Relaxed structures: P42/nmc Nb4O5(100) on Fm-3m NaCl(110)

2 cells of Nb4O5(100) on 3 of NaCl(110), with [010] along [1-1-2]; the film is strained by +2.3% and +0.2% in the plane and −0.9% along its normal. The learned potential PET-MAD placed the film on the substrate, for up to three pairs of terminations. DFT then relaxed up to 6 Å on each side of the interface, with the rest of the substrate held and the rest of the film rigid, and the same atoms of each slab alone.

The interface (30 Cl, 30 Na, 32 Nb and 40 O atoms), relaxed in r2SCAN+rVV10:
132
Lattice="3.9255 5.5514 0 -7.8509 5.5514 0 0 0 46.08" pbc="T T F"
Cl -5.883 5.551 7.093
Cl -1.958 5.551 7.093
Cl 1.968 5.551 7.093
Na -1.967 2.779 7.293
Na 1.958 2.779 7.293
Na -1.967 8.33 7.293
Na -7.845 5.554 9.011
Na -3.919 5.554 9.011
Na 0.006 5.554 9.011
Cl -3.927 2.776 9.106
Cl -0.001 2.776 9.106
Cl -3.927 8.328 9.106
Cl -5.887 5.551 11.032
Cl -1.962 5.551 11.032
Cl 1.964 5.551 11.032
Na -1.966 2.776 11.079
Na 1.959 2.776 11.079
Na -1.966 8.328 11.079
Na 0 0 13.014
Cl -3.925 2.776 13.014
Cl 0 2.776 13.014
Na -3.926 5.551 13.014
Na 0 5.551 13.014
Cl -3.926 8.327 13.014
Na -1.963 2.776 14.976
Na 1.963 2.776 14.976
Cl -5.888 5.551 14.976
Cl -1.963 5.551 14.976
Cl 1.963 5.551 14.976
Na -1.963 8.327 14.976
Na 0 0 16.939
Cl -3.925 2.776 16.939
Cl 0 2.776 16.939
Na -3.926 5.551 16.939
Na 0 5.551 16.939
Cl -3.926 8.327 16.939
Na -1.963 2.776 18.902
Na 1.963 2.776 18.902
Cl -5.888 5.551 18.902
Cl -1.963 5.551 18.902
Cl 1.963 5.551 18.902
Na -1.963 8.327 18.902
Na -3.934 5.565 20.827
Na -0.032 0.037 20.916
Cl -3.913 2.806 20.949
Cl 0.025 2.793 20.858
Na 0.064 5.567 20.87
Cl -3.927 8.345 20.917
Cl -1.889 5.544 22.727
Cl -5.907 5.612 22.782
Na -2.022 8.35 22.847
Na -1.833 2.706 22.89
Na 1.988 2.893 22.875
Cl 1.944 5.604 22.867
Na -3.815 5.103 24.349
Cl 0.128 2.984 24.789
Na -0.08 5.69 24.94
Cl -0.604 8.269 25.118
Na -6.748 6.159 25.54
O -4.629 6.169 25.963
Cl -3.852 9.327 26.023
O -1.474 1.951 27.088
Nb 0.214 3.455 27.366
Nb -2.019 8.104 27.383
Nb -3.56 6.12 27.454
Nb 1.97 5.721 27.609
O 1.203 1.933 28.523
Nb -0.796 5.67 28.633
O -0.429 7.811 28.588
O -2.702 4.692 28.684
O 3.457 5.023 28.692
Nb -4.823 8.523 28.664
O -2.729 8.908 29.159
Nb -2.418 2.716 29.285
O -0.513 3.682 29.299
Nb -6.308 5.449 29.325
O -4.5 6.48 29.277
O 1.152 6.124 29.372
O -5.442 8.932 30.494
Nb 0.357 2.358 30.587
Nb -3.544 5.144 30.59
Nb 2.741 5.73 30.634
O -1.583 6.244 30.568
Nb -1.209 8.449 30.556
Nb -6.294 5.414 31.936
Nb -2.396 2.659 31.963
O -0.46 3.639 31.994
O 1.248 6.067 32.009
O -4.383 6.419 31.997
O -2.677 8.816 31.977
O 1.251 1.862 32.476
O -2.675 4.637 32.476
O 3.494 5.03 32.473
Nb -0.75 5.656 32.519
O -0.432 7.806 32.473
Nb -4.675 8.432 32.519
O -1.53 2.043 33.877
Nb 0.398 3.151 33.877
O -5.455 4.819 33.877
Nb 1.996 5.399 33.877
Nb -3.528 5.927 33.877
Nb -1.929 8.175 33.877
Nb -0.738 5.646 35.179
Nb -4.663 8.421 35.179
O 1.244 1.89 35.3
O -2.682 4.666 35.3
O 3.464 5.025 35.302
O -0.462 7.801 35.302
O -0.476 3.645 35.745
O 1.236 6.062 35.743
O -4.401 6.421 35.745
O -2.69 8.838 35.743
Nb -2.405 2.661 35.815
Nb -6.331 5.437 35.815
O 2.268 3.518 37.093
O -1.657 6.294 37.093
Nb 0.342 2.389 37.215
Nb -3.583 5.164 37.215
Nb 2.693 5.711 37.215
Nb -1.232 8.487 37.215
Nb -2.416 2.665 38.419
Nb -6.341 5.441 38.419
O -0.421 3.693 38.531
O 1.204 5.993 38.529
O -4.346 6.469 38.531
O -2.722 8.768 38.529
Nb -0.762 5.657 38.653
Nb -4.687 8.433 38.653
O -2.536 4.699 38.979
O -6.462 7.474 38.979
O -0.449 7.653 38.977
O -4.374 10.429 38.977

The strained slab of P42/nmc Nb4O5(100) alone (32 Nb and 40 O atoms), relaxed in r2SCAN+rVV10:
72
Lattice="3.9255 5.5514 0 -7.8509 5.5514 0 0 0 25.92" pbc="T T F"
O -0.819 1.638 6.635
O -5.213 4.736 7.226
Nb -3.753 6.068 7.735
Nb -2.052 8.46 7.73
Nb -0.004 2.988 7.771
Nb 2.109 5.971 7.771
Nb -4.657 8.511 8.833
O 3.46 5.117 8.944
Nb -0.821 5.799 8.9
O 1.246 1.991 8.95
O -2.724 4.806 8.979
O -0.518 7.927 8.983
Nb -2.396 2.749 9.532
O -0.499 3.809 9.562
Nb -6.327 5.529 9.598
O 1.163 6.159 9.56
O -4.434 6.551 9.595
O -2.728 8.954 9.587
O 2.336 3.567 10.826
O -1.538 6.305 10.8
Nb 0.411 2.471 10.877
Nb -3.526 5.217 10.918
Nb 2.725 5.746 10.876
Nb -1.171 8.544 10.917
Nb -2.335 2.706 12.24
O -0.439 3.72 12.279
Nb -6.286 5.498 12.258
O 1.267 6.13 12.279
O -4.369 6.502 12.293
O -2.666 8.908 12.292
O 1.274 1.939 12.769
O -2.651 4.715 12.769
O 3.517 5.107 12.766
Nb -0.727 5.734 12.812
O -0.408 7.883 12.766
Nb -4.652 8.509 12.812
O -1.507 2.121 14.17
Nb 0.421 3.228 14.17
O -5.432 4.896 14.17
Nb 2.02 5.477 14.17
Nb -3.505 6.004 14.17
Nb -1.906 8.252 14.17
Nb -0.715 5.723 15.472
Nb -4.64 8.499 15.472
O 1.267 1.968 15.593
O -2.658 4.743 15.593
O 3.487 5.102 15.595
O -0.439 7.878 15.595
O -0.453 3.723 16.038
O 1.259 6.14 16.036
O -4.378 6.499 16.038
O -2.667 8.915 16.036
Nb -2.382 2.739 16.108
Nb -6.308 5.514 16.108
O 2.291 3.595 17.386
O -1.634 6.371 17.386
Nb 0.365 2.466 17.508
Nb -3.56 5.242 17.508
Nb 2.716 5.788 17.508
Nb -1.209 8.564 17.508
Nb -2.392 2.743 18.712
Nb -6.318 5.518 18.712
O -0.398 3.77 18.824
O 1.227 6.07 18.822
O -4.323 6.546 18.824
O -2.699 8.846 18.822
Nb -0.738 5.734 18.946
Nb -4.664 8.51 18.946
O 1.413 2 19.272
O -2.513 4.776 19.272
O 3.5 4.955 19.27
O -0.426 7.73 19.27

The interface (30 Cl, 30 Na, 32 Nb and 40 O atoms), relaxed in r2SCAN+rVV10:
132
Lattice="3.9255 5.5514 0 -7.8509 5.5514 0 0 0 46.08" pbc="T T F"
Cl -5.883 5.551 6.646
Cl -1.958 5.551 6.646
Cl 1.968 5.551 6.646
Na -1.967 2.779 6.846
Na 1.958 2.779 6.846
Na -1.967 8.33 6.846
Na -7.845 5.554 8.565
Na -3.919 5.554 8.565
Na 0.006 5.554 8.565
Cl -3.927 2.776 8.659
Cl -0.001 2.776 8.659
Cl -3.927 8.328 8.659
Na -1.966 2.776 10.633
Na 1.959 2.776 10.633
Cl -5.887 5.551 10.585
Cl -1.962 5.551 10.585
Cl 1.964 5.551 10.585
Na -1.966 8.328 10.633
Na 0 0 12.567
Cl -3.925 2.776 12.567
Cl 0 2.776 12.567
Na -3.926 5.551 12.567
Na 0 5.551 12.567
Cl -3.926 8.327 12.567
Na -1.963 2.776 14.53
Na 1.963 2.776 14.53
Cl -5.888 5.551 14.53
Cl -1.963 5.551 14.53
Cl 1.963 5.551 14.53
Na -1.963 8.327 14.53
Na 0 0 16.493
Cl -3.925 2.776 16.493
Cl 0 2.776 16.493
Na -3.926 5.551 16.493
Na 0 5.551 16.493
Cl -3.926 8.327 16.493
Na -1.963 2.776 18.455
Na 1.963 2.776 18.455
Cl -5.888 5.551 18.455
Cl -1.963 5.551 18.455
Cl 1.963 5.551 18.455
Na -1.963 8.327 18.455
Cl 0.056 2.752 20.427
Na -4.039 5.571 20.439
Cl -4.029 8.348 20.437
Na 0.116 5.522 20.456
Na 3.88 5.54 20.521
Cl 0.013 8.307 20.455
Cl -1.947 5.547 22.077
Na -1.879 2.767 22.244
Na -2.049 8.308 22.227
Cl -6.011 5.468 22.435
Na 1.871 2.73 22.582
Cl 2.008 5.61 22.763
Cl -3.771 7.775 24.313
Cl -0.386 3.269 24.421
Na -2.493 5.553 24.542
Na -3.782 10.397 24.794
Cl -4.873 4.764 25.622
Na 1.271 6.473 25.935
O 2.549 3.623 26.293
O -7.189 6.43 26.289
O -0.963 6.042 26.388
Nb -5.364 7.175 26.451
O -2.768 3.037 26.684
Nb -1.189 4.081 26.734
Nb -3.815 4.237 27.932
O 2.282 5.899 28.033
Nb -2.029 6.548 27.979
Nb 0.182 1.476 28.072
Nb 1.841 3.812 28.075
O -1.611 8.566 28.054
Nb -4.917 6.845 29.237
O -2.923 3.046 29.387
Nb -0.961 4.028 29.362
O -6.839 5.8 29.418
O -0.68 6.197 29.406
O -4.577 8.986 29.427
O -4.628 4.823 29.815
Nb 1.329 6.593 29.928
O -2.936 7.21 29.866
Nb -2.565 9.321 29.892
O -0.717 2.047 29.959
O 0.997 4.476 29.963
O -5.732 7.407 31.241
Nb 0.167 0.768 31.298
Nb -3.77 3.564 31.266
Nb 2.494 4.065 31.298
O -1.89 4.687 31.275
Nb -1.457 6.843 31.281
Nb 1.317 6.593 32.638
Nb -2.608 9.369 32.638
O -0.69 2.064 32.682
O 0.994 4.443 32.682
O -4.616 4.839 32.682
O -2.932 7.218 32.682
O -2.919 3.045 33.169
Nb -0.994 4.064 33.212
O -6.845 5.82 33.169
O -0.676 6.213 33.166
Nb -4.92 6.839 33.212
O -4.602 8.989 33.166
Nb 0.161 1.552 34.56
Nb 1.761 3.811 34.559
Nb -3.764 4.328 34.56
O 2.171 5.991 34.562
Nb -2.165 6.587 34.559
O -1.755 8.767 34.562
O -2.902 3.043 35.935
Nb -1.035 4.093 35.933
O -6.827 5.819 35.935
O -0.667 6.202 35.937
Nb -4.96 6.868 35.933
O -4.592 8.978 35.937
O -0.684 2.058 36.452
O 0.998 4.448 36.451
O -4.61 4.834 36.452
Nb 1.304 6.608 36.486
O -2.927 7.223 36.451
Nb -2.622 9.384 36.486
O -2.041 4.802 37.846
O -5.966 7.578 37.846
Nb 0.162 0.883 37.86
Nb -3.764 3.659 37.86
Nb 2.375 4.021 37.858
Nb -1.55 6.797 37.858
Nb 1.519 6.458 39.128
Nb -2.407 9.234 39.128
O -0.702 1.679 39.438
O -4.628 4.454 39.438
O 1.33 4.587 39.418
O -2.596 7.363 39.418

The strained slab of P42/nmc Nb4O5(100) alone (32 Nb and 40 O atoms), relaxed in r2SCAN+rVV10:
72
Lattice="3.9255 5.5514 0 -7.8509 5.5514 0 0 0 26.88" pbc="T T F"
O -2.956 3.316 6.997
O -6.881 6.092 6.997
O -0.981 6.109 6.997
O -4.907 8.884 6.997
Nb -1.271 4.218 7.194
Nb -5.196 6.994 7.195
Nb 0.128 1.401 8.509
Nb 1.852 3.839 8.509
Nb -3.798 4.177 8.509
O 2.32 5.844 8.548
Nb -2.073 6.615 8.509
O -1.605 8.62 8.548
Nb -1.005 4.031 9.816
Nb -4.93 6.807 9.816
O -2.943 3.026 9.926
O -6.869 5.802 9.926
O -0.703 6.193 9.926
O -4.628 8.969 9.926
O -0.735 2.032 10.426
O 0.97 4.444 10.426
O -4.661 4.808 10.426
Nb 1.312 6.557 10.44
O -2.956 7.22 10.426
Nb -2.613 9.333 10.44
Nb 0.129 0.77 11.805
Nb -3.796 3.546 11.805
Nb 2.448 4.049 11.805
O -1.894 4.659 11.786
Nb -1.477 6.825 11.805
O -5.819 7.435 11.786
O -0.725 2.049 13.201
O 0.959 4.428 13.201
O -4.65 4.825 13.201
Nb 1.283 6.579 13.157
O -2.966 7.204 13.201
Nb -2.643 9.355 13.157
O -2.954 3.03 13.688
Nb -1.029 4.049 13.731
O -6.88 5.806 13.688
O -0.711 6.199 13.685
Nb -4.955 6.825 13.731
O -4.637 8.974 13.685
Nb 0.127 1.538 15.079
Nb 1.726 3.797 15.079
Nb -3.799 4.314 15.079
O 2.136 5.977 15.081
Nb -2.2 6.573 15.079
O -1.79 8.752 15.081
O -2.937 3.029 16.454
Nb -1.069 4.078 16.452
O -6.862 5.804 16.454
O -0.702 6.188 16.456
Nb -4.995 6.854 16.452
O -4.627 8.964 16.456
O -0.719 2.044 16.971
O 0.964 4.433 16.97
O -4.645 4.819 16.971
Nb 1.269 6.594 17.005
O -2.962 7.209 16.97
Nb -2.656 9.37 17.005
Nb 0.127 0.869 18.379
Nb -3.798 3.645 18.379
Nb 2.341 4.007 18.377
O -2.075 4.787 18.365
Nb -1.585 6.782 18.377
O -6.001 7.563 18.365
Nb 1.484 6.444 19.647
Nb -2.441 9.219 19.647
O 1.295 4.573 19.937
O -2.63 7.348 19.937
O -0.737 1.664 19.957
O -4.662 4.44 19.957

The interface (30 Cl, 30 Na, 32 Nb and 40 O atoms), relaxed in r2SCAN+rVV10:
132
Lattice="3.9255 5.5514 0 -7.8509 5.5514 0 0 0 46.08" pbc="T T F"
Cl -5.883 5.551 6.935
Cl -1.958 5.551 6.935
Cl 1.968 5.551 6.935
Na -1.967 2.779 7.135
Na 1.958 2.779 7.135
Na -1.967 8.33 7.135
Cl -3.927 2.776 8.948
Cl -0.001 2.776 8.948
Na -7.845 5.554 8.853
Na -3.919 5.554 8.853
Na 0.006 5.554 8.853
Cl -3.927 8.328 8.948
Na -1.966 2.776 10.922
Na 1.959 2.776 10.922
Cl -5.887 5.551 10.874
Cl -1.962 5.551 10.874
Cl 1.964 5.551 10.874
Na -1.966 8.328 10.922
Na 0 0 12.856
Cl -3.925 2.776 12.856
Cl 0 2.776 12.856
Na -3.926 5.551 12.856
Na 0 5.551 12.856
Cl -3.926 8.327 12.856
Na -1.963 2.776 14.819
Na 1.963 2.776 14.819
Cl -5.888 5.551 14.819
Cl -1.963 5.551 14.819
Cl 1.963 5.551 14.819
Na -1.963 8.327 14.819
Na 0 0 16.781
Cl -3.925 2.776 16.781
Cl 0 2.776 16.781
Na -3.926 5.551 16.781
Na 0 5.551 16.781
Cl -3.926 8.327 16.781
Na -1.963 2.776 18.744
Na 1.963 2.776 18.744
Cl -5.888 5.551 18.744
Cl -1.963 5.551 18.744
Cl 1.963 5.551 18.744
Na -1.963 8.327 18.744
Cl -0.098 2.743 20.72
Cl -3.888 2.805 20.691
Na -3.887 5.553 20.738
Na -0.074 5.55 20.673
Na 3.842 5.529 20.81
Cl -3.929 8.309 20.756
Na -1.858 8.371 22.547
Na 1.798 2.737 22.578
Cl -5.835 5.524 22.65
Cl 1.699 5.481 22.572
Na -2.011 2.703 22.768
Cl -1.88 5.678 22.829
Cl -0.207 1.579 24.634
Na -3.845 6.224 24.584
Cl -3.946 3.463 24.669
Cl -4.798 8.66 24.834
Na 0.578 5.182 25.096
Na -2.756 10.136 25.267
O 0.192 3.449 26.893
O 1.919 5.855 26.882
O -3.803 6.053 26.851
O -1.993 8.657 26.914
Nb -0.155 1.356 27.095
Nb -4.01 3.983 27.201
Nb 2.167 3.832 27.447
O -6.122 7.156 27.445
O -3.73 10.522 27.393
O -2.128 4.393 27.475
Nb -1.813 6.608 27.512
O 0.156 7.638 27.504
O -0.931 1.865 28.738
Nb -0.548 4.122 28.742
Nb 0.995 6.284 28.745
Nb -4.537 6.873 28.698
Nb -2.974 9.101 28.707
O -4.874 4.621 28.77
Nb 2.188 3.807 30.114
Nb -1.77 6.587 30.104
O -2.055 4.432 30.189
O -5.977 7.213 30.182
O 0.167 7.582 30.188
O -3.748 10.373 30.182
O 0.194 3.419 30.638
O 1.892 5.816 30.641
O -3.755 6.194 30.612
O -2.063 8.595 30.615
Nb -4.028 4.025 30.746
Nb -0.099 1.26 30.752
Nb -1.286 3.78 32.052
O -0.886 5.975 32.053
Nb -5.211 6.556 32.052
Nb 1.041 7.083 32.053
O -4.812 8.751 32.053
Nb -2.884 9.859 32.053
Nb -0.111 1.263 33.409
Nb -4.037 4.039 33.409
O 0.213 3.41 33.455
O 1.897 5.793 33.455
O -3.712 6.186 33.455
O -2.028 8.569 33.455
O -2.042 4.42 33.927
O -5.968 7.196 33.927
O 0.193 7.582 33.93
O -3.733 10.358 33.93
Nb 2.193 3.798 33.988
Nb -1.733 6.574 33.988
Nb -0.552 4.053 35.308
Nb 1.035 6.296 35.31
Nb -4.477 6.829 35.308
Nb -2.891 9.071 35.31
O -0.837 1.774 35.426
O -4.762 4.55 35.426
Nb 2.181 3.805 36.587
Nb -1.745 6.581 36.587
O -2.099 4.457 36.695
O -6.025 7.233 36.695
O 0.14 7.619 36.703
O -3.786 10.395 36.703
O 0.185 3.408 37.244
O 1.885 5.816 37.243
O -3.74 6.184 37.244
O -2.041 8.592 37.243
Nb -0.19 1.312 37.387
Nb -4.116 4.088 37.387
Nb -1.284 3.957 38.472
Nb -5.21 6.733 38.472
Nb 0.899 7.043 38.482
Nb -3.026 9.818 38.482
O -0.333 5.591 39.148
O -4.258 8.367 39.148

The strained slab of P42/nmc Nb4O5(100) alone (32 Nb and 40 O atoms), relaxed in r2SCAN+rVV10:
72
Lattice="3.9255 5.5514 0 -7.8509 5.5514 0 0 0 25.6" pbc="T T F"
O 0.072 3.255 6.601
O 1.957 5.922 6.601
O -3.853 6.031 6.601
O -1.969 8.698 6.601
Nb -0.232 1.306 6.955
Nb -4.157 4.082 6.955
Nb 2.086 3.831 7.217
O -2.196 4.404 7.212
Nb -1.84 6.607 7.217
O -6.122 7.179 7.212
O 0.12 7.678 7.212
O -3.806 10.454 7.212
Nb -0.64 4.109 8.453
Nb 0.916 6.309 8.454
Nb -4.565 6.884 8.454
Nb -3.01 9.085 8.454
O -0.981 1.836 8.572
O -4.906 4.612 8.572
Nb 2.115 3.81 9.846
Nb -1.81 6.586 9.846
O -2.093 4.435 9.935
O -6.019 7.211 9.935
O 0.122 7.571 9.934
O -3.803 10.347 9.934
O 0.135 3.411 10.376
O 1.83 5.811 10.377
O -3.79 6.187 10.376
O -2.095 8.587 10.377
Nb -0.137 1.24 10.512
Nb -4.062 4.015 10.512
Nb -1.329 3.771 11.803
O -0.93 5.966 11.803
Nb -5.255 6.546 11.803
Nb 0.998 7.074 11.803
O -4.855 8.742 11.803
Nb -2.928 9.849 11.803
Nb -0.155 1.254 13.16
O 0.17 3.401 13.206
Nb -4.08 4.029 13.16
O 1.854 5.784 13.206
O -3.756 6.176 13.206
O -2.072 8.56 13.206
Nb 2.149 3.789 13.739
O -2.086 4.411 13.677
Nb -1.776 6.565 13.739
O -6.011 7.187 13.677
O 0.149 7.573 13.68
O -3.776 10.349 13.68
Nb -0.595 4.044 15.059
Nb 0.991 6.286 15.06
Nb -4.521 6.82 15.059
Nb -2.934 9.062 15.06
O -0.88 1.765 15.177
O -4.806 4.54 15.177
Nb 2.137 3.796 16.338
Nb -1.788 6.572 16.338
O -2.143 4.448 16.445
O -6.068 7.223 16.445
O 0.096 7.61 16.453
O -3.829 10.385 16.453
O 0.142 3.399 16.995
O 1.841 5.807 16.993
O -3.784 6.175 16.995
O -2.084 8.582 16.993
Nb -0.234 1.303 17.138
Nb -4.159 4.079 17.138
Nb -1.328 3.948 18.223
Nb -5.253 6.723 18.223
Nb 0.856 7.033 18.233
Nb -3.07 9.809 18.233
O -0.376 5.582 18.899
O -4.302 8.358 18.899
